Relaxed structures: Mo0.25W0.75S2 on WSSe

In the stack, the two sheets are strained by up to about 3% to share a cell.

The stack (Mo3S37Se13W22), relaxed in r2SCAN+rVV10:
75
Lattice="11.3401 0 0 -5.6701 9.8208 0 0 0 23.8541" pbc="T T F"
S 6.542 0.252 6.967
S 3.49 1.008 6.966
S 0.436 1.763 6.965
S 8.723 2.518 6.966
S 5.67 3.274 6.967
S 2.617 4.029 6.967
S -0.436 4.785 6.966
S 7.851 5.54 6.966
S 4.798 6.295 6.966
S 1.744 7.051 6.966
S -1.308 7.806 6.966
S -4.362 8.562 6.965
S 3.926 9.317 6.965
W -0.001 0 8.527
W 8.287 0.755 8.529
W 5.234 1.512 8.53
W 2.18 2.267 8.529
W -0.873 3.022 8.529
W 7.414 3.777 8.53
W 4.362 4.532 8.53
W 1.308 5.288 8.53
W -1.744 6.044 8.529
W 6.543 6.799 8.527
W 3.489 7.553 8.528
W 0.436 8.31 8.53
W -2.617 9.066 8.528
Se 6.542 0.251 10.268
Se 3.487 1.01 10.265
Se 0.432 1.762 10.264
Se 8.722 2.517 10.267
Se 5.671 3.274 10.269
Se 2.616 4.029 10.268
Se -0.436 4.785 10.268
Se 7.854 5.542 10.265
Se 4.8 6.294 10.264
Se 1.745 7.049 10.268
Se -1.308 7.808 10.266
Se -4.361 8.563 10.259
Se 3.925 9.314 10.263
S 4.093 0.168 13.766
S 9.755 0.174 13.765
S 1.263 1.813 13.764
S 6.929 1.803 13.76
S -1.578 3.444 13.764
S 4.086 3.444 13.76
S 1.259 5.077 13.759
S 6.926 5.084 13.763
S -1.586 6.714 13.762
S 4.088 6.72 13.767
S -4.412 8.348 13.768
S 1.258 8.361 13.76
Mo 0.31 0.17 15.294
W 5.989 0.17 15.293
W 3.141 1.814 15.292
W 8.81 1.8 15.293
W 0.319 3.444 15.292
Mo 5.98 3.443 15.293
W -2.53 5.087 15.292
W 3.14 5.073 15.292
Mo 0.31 6.717 15.292
W 5.988 6.717 15.293
W -2.529 8.346 15.293
W 3.14 8.362 15.292
S 4.09 0.169 16.82
S 9.754 0.17 16.823
S 1.258 1.812 16.823
S 6.928 1.802 16.823
S -1.58 3.443 16.82
S 4.084 3.443 16.823
S 1.258 5.075 16.823
S 6.928 5.086 16.823
S -1.586 6.717 16.823
S 4.09 6.717 16.82
S -4.412 8.349 16.824
S 1.258 8.359 16.823
